Relaxed point defects in MgZnO2 (Pna21)

Each is one defect in a periodic cell, named by the atoms that it adds and removes. Nearby atoms may have rearranged, and its site needn't be the most stable one. Unless it was free, the lattice is the bulk crystal's, which may come from another functional.

One Mg vacancy (Mg15O32Zn16, charge -2), relaxed in r2SCAN:
63
Lattice="-5.6446 -6.4949 5.1534 5.6446 -6.4949 5.1534 -5.6446 6.4949 5.1534" pbc="T T T"
O 0.485 -2.428 1.993
Mg -0.489 -0.817 2.54
O -0.518 -0.872 4.54
O 2.311 -5.672 4.583
O -0.465 -4.064 4.578
O -3.285 -2.437 4.551
O -3.295 0.83 4.569
Mg -2.363 -4.068 5.137
Mg 3.315 -4.078 5.139
Zn -5.185 -2.483 5.134
Zn -5.178 4.123 5.14
Mg 0.451 -5.684 5.164
Zn 0.46 -2.431 5.17
Zn -2.359 -0.813 5.165
Mg -5.156 0.816 5.169
Mg -2.352 2.441 5.175
O 0.488 -8.907 7.144
O -2.336 -7.335 7.144
O 3.272 -7.317 7.147
O 0.454 -5.695 7.136
O -2.337 -4.026 7.116
O 3.268 -4.046 7.116
O -5.166 -2.396 7.139
O -2.36 -0.812 7.145
O -5.183 0.799 7.139
O -2.377 2.438 7.128
O 0.475 -2.412 7.152
Mg -3.295 -8.935 7.743
Mg 2.339 -8.935 7.739
Mg -0.477 -7.324 7.746
O -5.16 -5.675 7.725
Zn -3.249 -5.678 7.71
Zn 2.352 -5.682 7.732
Zn -6.123 -4.027 7.701
Mg -3.299 -2.429 7.735
Mg -6.14 -0.805 7.747
Mg -0.458 -0.752 7.732
Zn -6.116 2.443 7.745
Zn -0.46 -4.037 7.756
Zn -3.287 0.815 7.751
O -0.571 -10.411 9.626
O -0.577 -0.938 9.639
O -8.754 0.823 9.623
O -3.309 -8.945 9.71
O -0.437 -7.27 9.706
O -3.182 -5.673 9.742
O -0.444 -4.081 9.733
O -6.172 -4.003 9.734
O -8.931 -2.462 9.701
O -3.313 -2.474 9.698
O -6.094 -0.805 9.708
Mg -5.149 -5.68 10.004
Zn -2.327 -7.328 10.312
Mg -2.312 -4.044 10.318
Zn -5.185 -2.439 10.322
Zn -8.038 -0.788 10.29
Zn -2.349 -0.811 10.294
O -5.178 -5.694 12.088
O -2.347 -7.34 12.292
O -2.342 -4.024 12.276
Mg -3.308 -8.926 12.889
Zn -3.361 -5.681 12.882
Zn -6.066 -4.118 12.886
